Relaxed point defects in NaTl3Ag2Mg2Hg2S10 (C222)

Each is one defect in a periodic cell, named by the atoms that it adds and removes. Nearby atoms may have rearranged, and its site needn't be the most stable one. Unless it was free, the lattice is the bulk crystal's, which may come from another functional.

One Ag vacancy (Ag7Hg8Mg8Na4S40Tl12), relaxed in r2SCAN:
79
Lattice="0 0 -11.9804 0 -11.7185 5.9902 -14.5238 14.6481 -17.9706" pbc="T T T"
Tl -14.502 11.72 -26.957
Na -14.461 8.723 -24
Na -14.455 2.996 -23.918
S -10.152 7.327 -22.609
S -12.84 4.601 -22.491
S -12.958 10.321 -22.435
Tl -11.577 3.002 -21.017
Tl -14.46 5.815 -20.998
Hg -8.766 5.929 -21.046
Tl -11.508 8.732 -21.013
Tl -14.507 11.716 -20.966
S -12.935 1.411 -19.519
S -12.962 7.267 -19.491
S -10.048 4.347 -19.436
S -7.289 7.308 -19.368
Ag -11.481 0.002 -17.974
Mg -8.67 2.935 -17.971
Ag -11.477 5.86 -17.972
Mg -5.875 5.863 -17.967
S -7.291 4.416 -16.569
S -10.072 1.533 -16.51
S -10.05 7.374 -16.503
S -12.962 4.451 -16.45
S -12.932 10.31 -16.42
Hg -8.68 -0.002 -14.978
Hg -5.901 2.944 -14.991
Tl -11.506 2.985 -14.93
Hg -8.775 5.79 -14.892
Tl -14.458 5.904 -14.943
Tl -11.579 8.718 -14.922
S -12.958 1.397 -13.508
S -1.545 1.544 -13.516
S -10.074 -1.532 -13.443
S -4.472 -1.404 -13.434
S -7.272 1.468 -13.371
S -4.462 4.44 -13.435
S -12.842 7.12 -13.447
S -7.276 7.313 -13.363
S -10.157 4.392 -13.328
Mg -8.673 -2.932 -11.977
Ag -3.045 -2.913 -11.972
Ag -11.482 0 -11.984
Mg -5.862 0.011 -11.978
Ag -3.021 2.928 -11.982
Mg -8.692 2.951 -12.004
Mg -5.862 5.854 -11.979
S -7.271 -1.455 -10.593
S -7.277 4.4 -10.594
S -4.469 -4.442 -10.525
S -1.543 -1.523 -10.457
S -4.468 1.423 -10.524
S -10.067 1.528 -10.528
Tl -2.978 -5.862 -8.989
Hg -5.922 -2.947 -8.98
Hg -8.706 0.002 -8.983
Tl -2.98 0.004 -8.988
Hg -5.913 2.945 -8.989
S -1.544 -4.335 -7.517
S -4.466 -1.422 -7.455
S -1.555 1.548 -7.533
S -10.065 -1.529 -7.439
S -7.267 1.456 -7.374
S -4.473 4.445 -7.437
Mg -8.687 -2.951 -5.963
Ag -3.046 -2.946 -6.002
Mg -5.855 -0.009 -5.99
Na -0.008 -0.016 -5.989
Ag -3.037 2.928 -5.994
S -7.264 -1.468 -4.599
S -1.549 -7.403 -4.451
S -4.468 -4.453 -4.531
S -1.581 -1.553 -4.456
S -4.468 1.414 -4.536
Tl -2.973 -5.873 -2.995
Hg -5.892 -2.945 -2.98
Tl -2.971 0.012 -2.988
S -1.578 -4.309 -1.53
Na -0.004 -5.843 0.006
S -1.554 -7.411 1.541
